Relaxed surfaces of Dy2GaSi (Amm2)

Miller indices refer to the conventional cell with roughly a = 3.9 Å, b = 4.3 Å, c = 10.7 Å. A slab's termination, or an adsorbate's site, needn't be the most stable one. Unless it was free, the lattice is the bulk crystal's, which may come from another functional.

A (001) slab (4 Dy, 2 Ga and 2 Si atoms), relaxed in RPBE with the first 4 atoms held:
8
Lattice="3.9854 0 0 0 4.3494 0 0 0 23.7776" pbc="T T F"
Dy 1.993 0 6.554
Ga 0 2.175 7.062
Si 1.993 2.175 8.764
Dy 0 0 9.452
Dy 1.993 2.175 11.802
Ga 0 0 12.526
Si 1.993 0 14.214
Dy 0 2.175 14.747

A (001) slab with CO added as an adsorbate (1 C, 8 Dy, 4 Ga, 1 O and 4 Si atoms), relaxed in RPBE with the first 8 atoms held:
18
Lattice="3.9854 4.3494 0 -3.9854 4.3494 0 0 0 23.7776" pbc="T T F"
Dy -1.993 4.349 6.554
Dy 1.993 4.349 6.554
Ga 0 2.175 7.062
Ga 0 6.524 7.062
Si -1.993 2.175 8.764
Si 1.993 2.175 8.764
Dy 0 0 9.452
Dy 0 4.349 9.452
Dy 1.987 2.173 11.846
Dy 1.987 6.523 11.848
Ga -0.002 0.003 12.525
Ga -0.006 4.342 12.475
Si 1.952 4.348 14.14
Si -1.955 4.35 14.146
Dy -0.001 2.052 14.911
Dy -0.012 6.681 14.891
C -0.11 8.555 16.34
O -0.111 0.881 17.007

A (001) slab with CO added as an adsorbate (1 C, 8 Dy, 4 Ga, 1 O and 4 Si atoms), relaxed in RPBE with the first 8 atoms held:
18
Lattice="3.9854 4.3494 0 -3.9854 4.3494 0 0 0 23.7776" pbc="T T F"
Dy 0 2.175 6.519
Dy 0 6.524 6.519
Si -1.993 4.349 7.057
Si 1.993 4.349 7.057
Ga 0 0 8.751
Ga 0 4.349 8.751
Dy -1.993 2.175 9.452
Dy 1.993 2.175 9.452
Dy -3.975 4.349 11.797
Dy 0.004 4.349 11.796
Si -1.985 2.169 12.532
Si -1.985 6.53 12.532
Ga -0.003 2.147 14.193
Ga -0.003 6.551 14.193
Dy -1.963 4.349 14.798
Dy 1.998 4.35 14.84
C -0.146 4.348 16.302
O 0.862 4.351 16.979

A (001) slab with CO added as an adsorbate (1 C, 8 Dy, 4 Ga, 1 O and 4 Si atoms), relaxed in RPBE with the first 8 atoms held:
18
Lattice="3.9854 4.3494 0 -3.9854 4.3494 0 0 0 23.7776" pbc="T T F"
Dy 0 2.175 6.519
Dy 0 6.524 6.519
Si -1.993 4.349 7.057
Si 1.993 4.349 7.057
Ga 0 0 8.751
Ga 0 4.349 8.751
Dy -1.993 2.175 9.452
Dy 1.993 2.175 9.452
Dy -3.983 4.35 11.853
Dy -0.001 4.35 11.852
Si 1.993 2.185 12.419
Si 1.993 6.519 12.542
Ga 0.088 2.16 14.144
Ga -0.088 6.512 14.144
Dy -1.99 4.149 14.886
Dy 1.992 4.494 14.896
C -1.987 2.298 16.333
O 1.997 5.611 16.993
